Relaxed structures from a DFT study of interstitial H in amorphous In-Zn oxide (In:Zn = 1:2)

They can include metastable forms and reference structures, such as a clean host or a free molecule. Learned potentials proposed many of the starting structures, and made any amorphous part.

A periodic cell (HIn24O84Zn48, charge +1), relaxed in r2SCAN:
157
Lattice="12.5277 0 0 0 12.5277 0 0 0 12.5277" pbc="T T T"
Zn 10.345 2.5 0.089
In 5.31 0.944 0.225
O 10.761 11.858 0.158
O 2.01 6.676 0.326
O 9.205 6.509 0.418
Zn 4.643 7.898 0.494
O 6.681 8.447 0.533
O 5.489 3.177 0.559
O 1.24 12.399 0.714
O 7.391 1.048 0.752
O 8.98 3.778 0.825
O 11.403 9.142 0.88
O 8.142 10.833 1.145
In 3.077 2.897 1.191
Zn 12.048 0.245 1.367
In 0.887 9.676 1.626
Zn 5.204 5.551 1.746
O 2.963 10.482 1.692
O 11.139 1.886 1.784
In 7.203 3.038 1.773
Zn 10.296 10.55 1.819
O 0.065 5.22 1.936
O 4.038 1.094 1.991
Zn 9.115 5.431 2.018
Zn 12.467 3.3 2.086
Zn 7.664 9.086 2.173
Zn 2.449 12.418 2.208
O 3.618 4.611 2.345
O 4.202 7.401 2.349
O 1.521 2.278 2.45
O 7.039 5.22 2.436
In 2.138 6.252 2.372
In 7.871 0.002 2.512
O 12.164 11.078 2.58
O 1.63 8.289 3.022
Zn 3.421 9.218 3.041
O 9.374 9.344 3.115
O 6.057 12.098 3.243
O 8.392 2.074 3.268
H 7.061 5.198 3.424
O 9.717 12.193 3.356
O 9.95 5.865 3.633
O 5.858 2.937 3.68
O 6.565 8.75 3.701
In 10.399 1.689 3.932
Zn 10.311 7.899 3.882
In 4.792 1.13 3.971
Zn 4.27 4.143 4.139
In 12.058 5.415 4.071
Zn 5.113 7.561 4.088
O 1.893 12.472 4.146
O 11.948 3.21 4.16
O 1.663 5.47 4.276
In 1.244 1.969 4.505
Zn 5.796 10.689 4.528
Zn 9.246 10.765 4.581
In 12.406 11.345 4.58
O 11.918 7.434 4.757
O 4.197 9.443 4.824
Zn 1.074 8.291 4.949
O 3.386 2.555 4.979
In 7.55 2.824 5.057
O 4.624 5.939 5.097
O 7.478 4.934 5.191
O 11.731 0.647 5.29
Zn 7.588 8.731 5.329
O 1.156 10.099 5.535
O 4.642 12.209 5.492
O 9.228 7.843 5.596
O 7.552 10.73 5.598
In 2.823 11.277 5.742
O 9.562 2.676 5.817
In 9.3 5.756 5.8
O 10.73 10.519 5.796
Zn 2.676 5.811 5.862
O 11.246 5.173 6.151
Zn 11.537 3.262 6.379
O 6.659 1.638 6.463
O 0.903 2.563 6.522
In 6.228 5.96 6.545
O 1.583 7.256 6.598
O 6.363 8.073 6.697
Zn 4.672 8.908 6.837
Zn 10.173 8.969 6.85
Zn 10.969 12.132 6.921
Zn 12.314 6.592 7.006
In 2.933 2.665 7.064
Zn 5.205 0.416 7.166
O 2.401 0.344 7.432
O 2.943 4.736 7.457
O 3.304 10.028 7.453
In 7.784 11.356 7.619
Zn 9.313 2 7.691
O 8.219 6.244 7.69
O 9.375 0.081 7.85
Zn 6.291 2.871 7.927
O 5.921 4.752 8.143
Zn 2.365 8.105 8.109
O 11.407 8.115 8.075
O 0.031 11.69 8.068
O 4.545 1.994 8.194
O 11.241 2.425 8.247
O 8.744 9.565 8.158
In 0.55 1.289 8.301
O 4.251 7.47 8.309
Zn 7.579 8.007 8.37
O 5.9 11.617 8.387
O 12.279 5.399 8.726
In 2.112 11.153 8.721
Zn 4.203 5.523 8.829
Zn 12.079 9.853 8.764
O 8.008 2.852 8.89
Zn 1.569 4.895 8.942
Zn 7.949 4.873 9.075
O 1.869 2.861 9.307
O 1.339 9.207 9.334
Zn 11.23 3.838 9.563
In 10.948 6.812 9.682
O 9.794 5.085 9.938
O 2.395 6.342 10.005
Zn 4.781 8.198 9.977
Zn 9.28 9.902 10.043
In 3.893 2.365 10.132
O 6.685 8.4 10.128
Zn 5.152 12.015 10.097
O 11.05 10.719 10.177
Zn 7.773 1.642 10.396
O 4.302 4.342 10.415
O 3.123 11.765 10.4
O 0.3 0.94 10.478
Zn 11.036 0.149 10.642
O 5.876 1.314 10.652
O 9.516 8.079 10.76
O 8.068 11.258 10.763
O 7.388 5.248 10.968
Zn 0.82 2.789 11.108
O 9.531 1.36 11.178
In 1.597 7.951 11.162
O 12.155 6.924 11.418
Zn 1.865 0.267 11.534
O 3.792 8.737 11.497
O 11.643 3.679 11.572
Zn 5.807 4.45 11.633
In 7.669 7.22 11.598
Zn 9.229 4.81 11.746
Zn 3.13 5.441 11.683
Zn 11.845 10.336 11.873
O 3.335 1.585 11.953
In 6.824 10.242 12.024
O 1.217 9.813 12.075
O 5.145 11.421 12.057
Zn 3.255 10.526 12.186
O 1.847 3.947 12.292
Zn 8.864 12.31 12.268
O 4.98 6.072 12.435
Zn 0.304 5.338 12.484
Zn 10.663 7.677 12.512

A periodic cell (HIn24O84Zn48, charge +1), relaxed in HSE06:
157
Lattice="12.5277 0 0 0 12.5277 0 0 0 12.5277" pbc="T T T"
Zn 10.351 2.51 0.089
In 5.31 0.985 0.217
O 10.765 11.861 0.17
O 1.995 6.668 0.333
O 9.191 6.533 0.42
Zn 4.661 7.883 0.502
O 6.698 8.46 0.512
O 5.53 3.199 0.551
O 1.261 12.435 0.708
O 7.38 1.037 0.769
O 8.985 3.787 0.815
O 11.401 9.142 0.892
In 3.05 2.889 1.192
O 8.14 10.842 1.197
Zn 12.063 0.246 1.363
In 0.877 9.663 1.637
Zn 5.197 5.501 1.726
O 2.941 10.476 1.71
O 11.141 1.884 1.788
In 7.225 3.032 1.761
Zn 10.307 10.558 1.839
O 0.063 5.215 1.947
O 4.042 1.109 1.985
Zn 9.103 5.445 2.012
Zn 12.462 3.296 2.106
Zn 7.692 9.066 2.186
Zn 2.455 12.413 2.213
O 3.607 4.591 2.341
O 7.037 5.203 2.435
In 2.14 6.244 2.37
O 4.187 7.393 2.351
In 7.863 0.014 2.532
O 1.521 2.289 2.463
O 12.181 11.082 2.584
O 1.606 8.272 3.014
Zn 3.392 9.201 3.054
O 9.399 9.338 3.125
O 8.4 2.079 3.258
O 6.061 12.11 3.265
H 7.064 5.175 3.418
O 9.701 12.2 3.368
O 9.965 5.867 3.623
O 5.866 2.919 3.673
O 6.581 8.725 3.689
In 10.402 1.681 3.932
Zn 10.319 7.887 3.901
In 4.791 1.133 3.965
Zn 4.28 4.129 4.132
In 12.063 5.412 4.076
Zn 5.111 7.556 4.077
O 11.952 3.201 4.169
O 1.893 12.496 4.157
O 1.659 5.485 4.27
In 1.256 1.977 4.507
Zn 5.788 10.684 4.528
Zn 9.26 10.757 4.587
In 12.411 11.358 4.577
O 11.919 7.415 4.8
O 4.219 9.409 4.815
O 3.39 2.554 4.989
In 7.557 2.819 5.039
Zn 1.071 8.29 4.957
O 4.634 5.92 5.092
O 7.502 4.922 5.168
O 11.722 0.637 5.284
Zn 7.572 8.717 5.332
O 1.186 10.116 5.472
O 4.625 12.219 5.485
O 9.219 7.835 5.6
O 7.553 10.713 5.595
O 9.557 2.647 5.799
In 9.307 5.755 5.783
O 10.747 10.509 5.796
In 2.805 11.322 5.774
Zn 2.679 5.821 5.858
O 11.235 5.156 6.14
O 6.643 1.675 6.443
Zn 11.537 3.244 6.368
O 0.914 2.539 6.521
In 6.251 5.935 6.511
O 1.585 7.257 6.609
O 6.335 8.036 6.676
Zn 4.62 8.865 6.817
Zn 10.166 8.962 6.854
Zn 10.973 12.119 6.924
Zn 12.294 6.604 6.984
In 2.931 2.67 7.063
Zn 5.223 0.429 7.152
O 3.298 10.052 7.443
O 2.393 0.337 7.453
O 2.932 4.731 7.451
In 7.783 11.333 7.602
Zn 9.311 1.984 7.675
O 8.223 6.22 7.654
O 9.357 0.065 7.822
Zn 6.284 2.878 7.926
O 5.92 4.76 8.113
O 11.401 8.121 8.089
O 0.038 11.693 8.082
O 4.53 2.001 8.194
O 11.246 2.415 8.24
Zn 2.338 8.067 8.157
O 8.728 9.557 8.156
In 0.557 1.287 8.306
O 4.228 7.484 8.324
Zn 7.564 7.983 8.333
O 5.934 11.662 8.393
O 12.272 5.406 8.714
In 2.121 11.143 8.732
Zn 4.21 5.526 8.796
Zn 12.083 9.856 8.791
O 8.012 2.855 8.876
Zn 1.564 4.907 8.931
Zn 7.96 4.879 9.069
O 1.867 2.864 9.307
O 1.342 9.215 9.358
Zn 11.22 3.846 9.545
In 10.966 6.812 9.685
O 9.799 5.104 9.939
O 2.37 6.364 10.005
Zn 4.791 8.203 9.99
Zn 9.261 9.896 10.044
In 3.889 2.392 10.123
O 6.69 8.335 10.08
Zn 5.159 12.038 10.103
O 11.037 10.718 10.19
Zn 7.779 1.656 10.385
O 4.303 4.358 10.393
O 3.126 11.755 10.405
O 0.306 0.944 10.473
Zn 11.045 0.149 10.646
O 5.877 1.336 10.655
O 9.536 8.077 10.756
O 8.056 11.221 10.821
O 7.393 5.279 10.96
Zn 0.818 2.799 11.101
O 9.527 1.352 11.186
In 1.596 7.952 11.187
O 12.156 6.927 11.419
Zn 1.879 0.282 11.522
O 3.797 8.736 11.515
O 11.645 3.679 11.561
Zn 5.807 4.476 11.611
In 7.691 7.253 11.569
Zn 9.216 4.843 11.746
Zn 3.121 5.445 11.672
O 3.347 1.613 11.939
Zn 11.837 10.335 11.887
O 1.207 9.802 12.098
In 6.81 10.303 12.128
O 5.138 11.456 12.077
Zn 3.251 10.52 12.201
O 1.853 3.945 12.293
Zn 8.876 12.311 12.279
O 4.956 6.062 12.438
Zn 0.309 5.338 12.495
Zn 10.667 7.682 12.506

A periodic cell (In24O84Zn48), relaxed in r2SCAN:
156
Lattice="12.5277 0 0 0 12.5277 0 0 0 12.5277" pbc="T T T"
Zn 10.672 7.675 0.027
Zn 10.281 2.498 0.13
In 5.307 1.002 0.216
O 10.79 11.822 0.227
O 1.981 6.655 0.333
O 5.549 3.238 0.493
O 9.169 6.574 0.486
Zn 4.633 7.798 0.497
O 6.639 8.448 0.511
O 1.31 12.363 0.739
O 7.365 1.092 0.775
O 8.986 3.818 0.894
O 11.477 9.105 0.934
O 8.066 10.844 1.141
In 2.873 2.787 1.188
Zn 12.126 0.255 1.401
Zn 5.134 5.119 1.394
In 0.979 9.593 1.694
O 11.097 1.835 1.791
In 7.209 3.115 1.823
O 3.059 10.363 1.775
O 0.044 5.211 1.941
Zn 10.381 10.557 1.863
O 3.997 1.087 1.966
Zn 12.347 3.314 2.109
Zn 8.801 5.589 2.134
Zn 7.663 9.083 2.153
Zn 2.522 12.256 2.24
O 3.54 4.48 2.289
O 6.832 5.307 2.346
O 4.223 7.301 2.332
O 1.351 2.191 2.446
In 2.191 6.225 2.383
In 7.852 0.022 2.51
O 12.25 11.052 2.605
O 1.736 8.247 3.098
Zn 3.66 9.021 3.145
O 9.384 9.377 3.086
O 8.378 2.073 3.291
O 6.041 12.126 3.269
O 9.697 12.181 3.359
Zn 5.766 6.689 3.463
O 6.643 8.384 3.597
O 5.854 2.907 3.698
O 9.89 5.906 3.653
In 4.728 1.149 3.941
In 10.38 1.67 3.94
Zn 10.278 7.91 3.873
Zn 4.268 4.108 4.099
In 12.026 5.442 4.057
O 11.893 3.228 4.162
O 1.947 12.441 4.154
O 1.645 5.447 4.267
In 1.169 1.92 4.512
Zn 9.239 10.74 4.577
In 12.442 11.295 4.611
O 11.911 7.467 4.723
Zn 5.79 10.864 4.677
O 3.313 2.548 4.931
O 4.242 9.681 4.876
O 4.681 5.821 5.028
Zn 1.086 8.284 4.966
In 7.556 2.856 5.07
O 11.78 0.628 5.247
Zn 7.481 8.68 5.262
O 7.521 4.905 5.39
O 9.199 7.914 5.594
O 1.176 10.083 5.62
O 7.542 10.692 5.599
O 4.649 12.36 5.565
In 2.879 11.267 5.736
O 9.586 2.615 5.824
Zn 2.713 5.798 5.813
In 9.301 5.834 5.842
O 10.727 10.532 5.796
O 11.245 5.204 6.146
Zn 11.489 3.284 6.386
O 0.852 2.574 6.52
O 6.795 1.701 6.585
In 6.181 5.987 6.556
O 1.604 7.232 6.596
O 6.372 8.078 6.741
Zn 4.655 8.887 6.729
Zn 10.173 8.979 6.859
Zn 10.971 12.149 6.904
In 2.901 2.636 7.018
Zn 12.336 6.582 7.025
Zn 5.317 0.503 7.206
O 2.352 0.386 7.433
O 2.93 4.712 7.424
O 3.333 10.032 7.481
In 7.803 11.333 7.636
Zn 9.244 1.995 7.694
O 9.38 0.076 7.843
O 8.311 6.309 7.768
Zn 6.301 2.965 7.99
Zn 2.369 8.148 8.083
O 11.419 8.123 8.077
O 0 11.695 8.084
O 4.545 2.052 8.162
O 5.945 4.839 8.214
O 8.78 9.58 8.196
In 0.507 1.301 8.31
O 11.201 2.433 8.272
O 4.234 7.463 8.282
Zn 7.589 8.031 8.386
O 5.93 11.645 8.397
O 12.252 5.391 8.73
In 2.097 11.17 8.689
Zn 4.155 5.521 8.813
Zn 12.074 9.857 8.79
Zn 1.544 4.875 8.903
O 8.026 2.889 8.964
Zn 8.009 4.92 9.102
O 1.811 2.849 9.302
O 1.342 9.218 9.344
Zn 11.191 3.835 9.592
In 10.942 6.83 9.689
O 9.814 5.113 10.028
O 2.364 6.322 9.982
Zn 4.78 8.177 9.955
In 3.821 2.299 10.091
O 6.68 8.429 10.132
Zn 9.297 9.909 10.087
Zn 5.137 12.018 10.093
O 11.081 10.699 10.245
O 4.236 4.271 10.349
O 3.129 11.82 10.338
Zn 7.774 1.638 10.436
O 0.294 0.908 10.507
O 5.863 1.321 10.642
Zn 11.039 0.125 10.695
O 9.529 8.092 10.794
O 8.063 11.249 10.783
O 7.416 5.278 10.988
Zn 0.754 2.764 11.103
O 9.519 1.308 11.23
In 1.617 7.944 11.164
Zn 5.802 4.438 11.436
O 12.152 6.936 11.423
Zn 1.874 0.207 11.535
O 3.806 8.716 11.494
O 11.597 3.651 11.601
Zn 3.063 5.387 11.635
In 7.672 7.248 11.607
Zn 9.242 4.86 11.843
O 3.314 1.582 11.948
Zn 11.904 10.317 11.937
In 6.769 10.242 12.011
O 1.277 9.798 12.127
O 5.107 11.449 12.061
O 1.783 3.926 12.27
O 4.884 6.041 12.254
Zn 3.299 10.474 12.266
Zn 8.877 12.252 12.312
Zn 0.278 5.35 12.505

A periodic cell (HIn24O84Zn48, net moment 1 μB), relaxed in r2SCAN:
157
Lattice="12.5277 0 0 0 12.5277 0 0 0 12.5277" pbc="T T T"
In 5.275 1.056 0.21
H 10.28 5.71 0.217
Zn 10.588 7.484 0.189
O 2.266 6.887 0.411
O 10.669 11.675 0.424
O 5.609 3.193 0.495
Zn 4.386 7.726 0.514
O 6.329 8.493 0.551
O 7.387 0.878 0.659
O 1.289 12.432 0.684
O 11.463 8.994 0.965
O 8.787 7.364 1.055
In 2.892 2.862 1.213
Zn 12.068 0.221 1.329
O 8.006 10.691 1.354
In 7.51 3.033 1.468
Zn 5.289 5.029 1.509
O 11.11 1.896 1.625
In 0.918 9.54 1.701
O 2.967 10.42 1.838
O 0.115 5.25 1.933
Zn 10.376 10.459 1.94
O 3.988 1.112 1.975
Zn 12.367 3.327 2.069
O 7.107 4.994 2.054
Zn 7.872 8.853 2.082
Zn 2.442 12.356 2.224
O 3.596 4.539 2.316
In 2.181 6.244 2.41
O 1.376 2.225 2.455
O 4.155 7.416 2.457
In 7.896 12.514 2.474
O 12.266 11.05 2.616
Zn 8.398 6.189 2.68
O 8.407 2.138 3.143
O 1.676 8.274 3.166
Zn 3.546 9.146 3.207
O 9.461 9.418 3.279
O 6.099 12.202 3.331
O 9.697 12.256 3.452
O 7.161 7.738 3.575
O 9.959 6.013 3.742
Zn 5.469 6.955 3.72
In 4.728 1.195 3.931
In 10.388 1.705 3.883
O 5.806 2.953 3.852
O 11.88 3.243 4.092
In 12.048 5.444 4.086
Zn 10.412 7.997 4.052
Zn 4.253 4.134 4.151
O 1.965 12.473 4.156
O 1.663 5.44 4.295
In 1.178 1.963 4.525
In 12.503 11.336 4.607
Zn 9.289 10.824 4.676
Zn 5.866 10.994 4.78
O 3.274 2.572 4.933
O 11.994 7.439 4.913
O 4.373 9.71 4.873
In 7.572 2.897 4.977
O 4.651 5.854 5.112
Zn 1.13 8.347 5.056
O 11.828 0.678 5.23
Zn 7.584 8.665 5.234
O 7.577 4.95 5.323
O 4.695 12.441 5.603
O 9.292 7.95 5.732
O 1.226 10.154 5.681
O 7.589 10.651 5.672
O 9.585 2.576 5.761
In 2.929 11.347 5.755
Zn 2.694 5.837 5.86
In 9.352 5.857 5.89
O 10.803 10.583 5.862
O 11.275 5.164 6.179
Zn 11.449 3.244 6.369
O 0.869 2.679 6.512
In 6.25 5.968 6.56
O 7.012 1.761 6.662
O 1.651 7.285 6.66
O 6.394 8.076 6.667
Zn 4.715 8.939 6.789
Zn 11.018 12.266 6.86
In 2.935 2.701 7.014
Zn 12.351 6.61 7.02
Zn 10.243 9.048 6.962
Zn 5.503 0.567 7.193
O 2.255 0.391 7.309
O 2.991 4.766 7.452
O 3.395 10.111 7.495
Zn 9.093 1.968 7.646
O 8.271 6.29 7.728
In 7.898 11.289 7.751
O 9.469 0.066 7.946
O 4.59 2.066 8.102
Zn 6.341 2.982 8.079
O 11.483 8.132 8.146
Zn 2.423 8.241 8.11
O 11.182 2.398 8.219
O 5.968 4.869 8.245
In 0.567 1.409 8.292
O 4.26 7.522 8.318
O 8.818 9.525 8.296
O 12.381 11.821 8.289
Zn 7.581 7.997 8.373
O 6.005 11.664 8.387
O 12.326 5.444 8.747
In 2.141 11.28 8.692
Zn 1.612 4.93 8.917
Zn 4.207 5.573 8.861
Zn 12.113 9.857 8.865
O 8.059 2.962 9.03
Zn 7.998 4.977 9.127
O 1.897 2.904 9.263
O 1.417 9.348 9.363
Zn 11.235 3.862 9.453
In 11.009 6.851 9.76
Zn 11.05 0.02 9.943
O 9.853 5.132 9.883
O 2.408 6.358 10.044
Zn 4.828 8.255 9.994
In 3.886 2.249 10.069
O 6.712 8.28 10.092
Zn 5.264 12.095 10.091
O 3.218 12.316 10.098
Zn 9.211 9.716 10.248
O 10.999 10.566 10.283
O 4.281 4.267 10.362
O 0.334 0.956 10.452
O 5.925 1.395 10.663
Zn 7.924 1.981 10.729
O 9.716 1.046 10.934
O 9.532 7.923 10.947
O 7.959 11.039 10.912
Zn 0.884 2.784 11.061
O 7.474 5.364 11.053
In 1.645 7.996 11.195
O 11.691 3.652 11.449
Zn 1.911 0.262 11.498
Zn 5.852 4.449 11.46
O 12.218 6.947 11.512
O 3.758 8.805 11.454
Zn 9.32 4.832 11.71
Zn 3.117 5.402 11.678
In 7.543 7.299 11.778
O 3.281 1.712 11.982
Zn 11.808 10.323 11.996
O 1.232 9.853 12.145
O 4.955 11.521 12.052
Zn 8.992 12.175 12.116
Zn 10.522 2.251 12.289
O 8.732 3.141 12.306
O 1.775 4.038 12.298
In 6.636 10.373 12.328
O 4.936 5.987 12.376
Zn 3.257 10.464 12.407
Zn 0.151 5.25 12.46

A periodic cell (HIn24O84Zn48, net moment 1 μB), relaxed in HSE06:
157
Lattice="12.5277 0 0 0 12.5277 0 0 0 12.5277" pbc="T T T"
Zn 10.692 7.619 0.07
In 5.311 1.03 0.231
O 9.247 6.289 0.356
O 2.033 6.694 0.359
O 10.54 11.688 0.431
O 5.656 3.184 0.52
Zn 4.667 7.742 0.517
O 6.738 8.297 0.564
O 7.451 0.872 0.698
O 1.146 12.515 0.802
O 11.392 9.046 1.023
H 8.745 5.896 1.1
In 2.978 2.905 1.184
Zn 11.91 0.213 1.391
In 7.581 3.027 1.425
Zn 5.395 5.057 1.542
O 11.073 1.957 1.636
O 7.935 10.627 1.563
In 0.881 9.686 1.686
O 2.95 10.553 1.716
O 7.312 5.065 1.868
Zn 10.269 10.449 1.944
O 4.015 1.161 2
O 0.065 5.255 1.959
Zn 12.39 3.332 2.051
Zn 2.421 12.464 2.229
O 3.661 4.601 2.284
Zn 7.741 8.827 2.322
In 2.228 6.304 2.396
O 4.144 7.494 2.351
In 7.863 0.008 2.534
O 1.466 2.355 2.458
O 12.154 11.061 2.643
Zn 3.473 9.272 3.041
O 8.41 2.169 3.143
O 1.657 8.355 3.094
O 9.43 9.298 3.272
Zn 8.032 5.859 3.413
O 6.069 12.252 3.366
O 9.669 12.275 3.453
O 7.091 7.625 3.678
O 5.828 3.033 3.801
O 9.931 5.964 3.808
In 10.38 1.741 3.891
In 4.767 1.258 3.971
Zn 5.184 7.435 3.968
O 11.927 3.239 4.139
Zn 4.257 4.197 4.126
In 12.069 5.441 4.066
Zn 10.412 7.915 4.068
O 1.875 0.022 4.19
O 1.696 5.483 4.253
In 1.242 2.044 4.492
Zn 9.279 10.779 4.603
In 12.425 11.397 4.601
O 4.606 9.299 4.653
Zn 5.728 10.912 4.684
O 12.033 7.418 4.905
O 3.333 2.622 4.995
In 7.556 2.852 4.978
Zn 1.146 8.392 5.02
O 4.629 5.913 5.114
O 11.747 0.719 5.229
O 7.656 4.969 5.199
Zn 7.62 8.624 5.301
O 7.527 10.606 5.523
O 4.567 12.344 5.53
O 1.188 10.207 5.606
O 9.552 2.638 5.758
Zn 2.702 5.891 5.835
O 9.331 7.911 5.778
O 10.753 10.599 5.825
In 2.711 11.534 5.92
In 9.454 5.824 5.989
O 11.364 5.136 6.184
Zn 11.559 3.204 6.338
O 6.769 1.667 6.47
O 0.97 2.498 6.543
In 6.286 5.933 6.46
O 1.693 7.341 6.637
O 6.366 8.02 6.655
Zn 4.637 8.803 6.768
Zn 10.915 12.311 6.811
Zn 12.381 6.676 6.969
Zn 10.254 9.091 6.969
In 2.961 2.818 7.069
Zn 5.323 0.453 7.18
O 3.567 10.2 7.341
O 2.948 4.842 7.466
In 7.85 11.318 7.495
O 2.301 0.171 7.673
Zn 9.272 2.036 7.664
O 8.209 6.262 7.654
O 9.329 0.117 7.824
Zn 6.345 2.836 7.968
O 5.946 4.72 8.03
O 11.525 8.222 8.132
O 4.527 1.995 8.15
O 11.255 2.455 8.197
O 8.745 9.587 8.215
Zn 7.549 8.023 8.299
O 12.137 11.942 8.289
In 0.614 1.309 8.363
O 4.29 7.487 8.365
Zn 2.337 7.793 8.37
O 6.074 11.698 8.399
O 12.377 5.528 8.713
Zn 4.32 5.516 8.777
Zn 12.232 9.984 8.845
O 8.069 2.945 8.899
In 2.593 11.006 8.921
Zn 1.622 4.916 8.98
Zn 7.981 4.925 9.018
O 1.933 2.901 9.268
Zn 11.284 3.96 9.397
O 1.473 9.256 9.356
In 11.051 6.927 9.703
O 9.865 5.234 9.768
Zn 11.018 0.024 9.902
O 2.355 6.46 10.022
Zn 4.825 8.238 10.038
O 6.717 8.318 10.044
In 3.942 2.292 10.118
Zn 9.186 9.84 10.127
Zn 6.171 12.093 10.25
O 4.288 4.31 10.332
O 10.996 10.569 10.263
O 0.277 1.046 10.501
O 6.043 1.48 10.692
Zn 7.997 2.108 10.664
O 3.022 11.757 10.689
O 9.739 1.094 10.881
O 7.406 5.297 10.865
O 9.541 8.051 10.902
O 7.898 11.121 10.951
Zn 0.833 2.855 11.056
In 1.616 8.029 11.287
O 11.647 3.782 11.439
Zn 5.845 4.426 11.482
O 12.178 6.959 11.465
In 7.665 7.213 11.529
Zn 1.728 0.301 11.592
Zn 9.362 4.788 11.556
O 3.83 8.759 11.576
Zn 3.14 5.442 11.651
O 3.347 1.653 11.965
Zn 11.712 10.353 12.007
O 5.25 11.528 12.078
Zn 8.935 12.355 12.13
Zn 10.576 2.3 12.247
O 1.106 9.836 12.155
O 8.757 3.148 12.255
O 1.833 3.997 12.264
Zn 3.35 10.591 12.254
O 4.94 5.966 12.388
Zn 0.339 5.386 12.522
In 6.764 10.257 12.457

A periodic cell (HIn24O84Zn48, charge -1), relaxed in r2SCAN:
157
Lattice="12.5277 0 0 0 12.5277 0 0 0 12.5277" pbc="T T T"
In 5.283 1.062 0.208
Zn 10.532 7.476 0.216
H 10.362 5.645 0.29
O 2.301 6.918 0.421
O 10.66 11.652 0.421
O 5.632 3.185 0.492
Zn 4.362 7.72 0.51
O 6.241 8.532 0.529
O 7.401 0.863 0.649
O 1.286 12.45 0.687
O 11.476 8.965 0.985
O 8.713 7.412 1.07
In 2.889 2.863 1.213
Zn 12.053 0.208 1.316
In 7.554 3.032 1.419
O 7.996 10.693 1.378
Zn 5.312 5.007 1.523
O 11.108 1.897 1.606
In 0.921 9.53 1.699
O 2.97 10.419 1.838
O 0.145 5.244 1.936
Zn 10.374 10.428 1.936
O 3.989 1.113 1.974
Zn 12.37 3.322 2.056
O 7.127 4.962 2.081
Zn 7.845 8.866 2.112
Zn 2.439 12.355 2.222
O 3.605 4.532 2.32
In 2.186 6.237 2.407
O 1.379 2.225 2.462
O 4.153 7.401 2.478
In 7.901 12.52 2.479
Zn 8.414 6.205 2.635
O 12.267 11.048 2.614
O 8.404 2.146 3.125
O 1.679 8.273 3.17
Zn 3.551 9.136 3.202
O 9.464 9.433 3.304
O 6.099 12.215 3.334
O 9.695 12.274 3.471
O 7.148 7.742 3.594
O 9.955 6.014 3.736
Zn 5.467 6.946 3.737
In 4.721 1.2 3.934
In 10.386 1.716 3.881
O 5.783 2.961 3.863
O 11.88 3.245 4.082
In 12.05 5.448 4.074
Zn 10.409 7.998 4.052
Zn 4.235 4.142 4.165
O 1.965 12.473 4.155
O 1.669 5.44 4.301
In 1.172 1.962 4.528
In 12.495 11.338 4.605
Zn 9.294 10.835 4.688
Zn 5.862 10.997 4.774
O 3.263 2.57 4.94
In 7.563 2.922 4.949
O 11.996 7.438 4.904
O 4.368 9.717 4.871
O 4.646 5.854 5.133
Zn 1.128 8.349 5.055
O 11.83 0.683 5.232
Zn 7.591 8.665 5.239
O 7.561 4.964 5.325
O 4.692 12.443 5.604
O 9.576 2.601 5.742
O 9.298 7.948 5.739
O 1.221 10.158 5.678
O 7.582 10.65 5.666
In 2.926 11.348 5.753
Zn 2.692 5.846 5.869
In 9.345 5.855 5.884
O 10.809 10.583 5.871
O 11.271 5.166 6.164
Zn 11.445 3.251 6.372
O 0.866 2.684 6.512
O 6.995 1.79 6.635
In 6.249 5.98 6.582
O 1.645 7.294 6.662
O 6.405 8.09 6.677
Zn 4.722 8.948 6.792
Zn 11.012 12.27 6.868
In 2.928 2.711 7.022
Zn 12.349 6.601 7.025
Zn 10.25 9.044 6.967
Zn 5.516 0.578 7.186
O 2.239 0.388 7.307
O 2.986 4.771 7.455
O 3.394 10.124 7.492
Zn 9.064 1.97 7.613
O 8.266 6.274 7.726
In 7.886 11.267 7.745
O 9.424 0.072 7.878
O 4.591 2.067 8.094
Zn 6.334 3.01 8.058
Zn 2.428 8.252 8.104
O 11.178 2.384 8.199
O 11.479 8.118 8.151
In 0.561 1.41 8.29
O 5.948 4.882 8.26
O 4.262 7.541 8.3
O 8.824 9.52 8.304
O 12.362 11.821 8.303
Zn 7.599 7.979 8.384
O 5.998 11.665 8.38
O 12.33 5.429 8.728
In 2.137 11.284 8.695
Zn 1.612 4.931 8.931
Zn 4.191 5.584 8.879
Zn 12.107 9.841 8.867
O 8.051 2.962 9.004
Zn 8.017 4.983 9.165
O 1.909 2.897 9.256
Zn 11.229 3.847 9.441
O 1.415 9.355 9.351
In 11.015 6.832 9.778
O 9.866 5.114 9.89
O 2.448 6.342 10.039
Zn 4.835 8.265 9.982
Zn 11.108 12.522 9.991
In 3.901 2.243 10.068
O 6.715 8.263 10.088
Zn 5.268 12.09 10.091
O 3.227 12.324 10.089
Zn 9.202 9.698 10.264
O 11 10.541 10.292
O 0.367 0.942 10.448
O 4.29 4.252 10.38
O 5.932 1.385 10.658
Zn 7.945 1.995 10.703
O 9.743 1.027 10.91
O 7.956 11.033 10.919
O 9.526 7.909 10.956
Zn 0.917 2.782 11.061
O 7.496 5.374 11.084
In 1.646 7.983 11.184
O 11.723 3.624 11.421
O 3.735 8.811 11.413
Zn 1.931 0.249 11.506
Zn 5.868 4.457 11.454
O 12.271 6.949 11.469
Zn 3.125 5.399 11.692
Zn 9.373 4.883 11.77
In 7.506 7.309 11.819
O 3.285 1.716 11.982
Zn 11.794 10.27 12.005
O 1.231 9.852 12.145
O 4.945 11.532 12.055
Zn 8.993 12.188 12.107
O 8.737 3.131 12.244
Zn 10.532 2.262 12.257
O 1.774 4.049 12.313
In 6.633 10.394 12.35
Zn 0.098 5.253 12.45
O 4.951 5.976 12.398
Zn 3.261 10.444 12.405
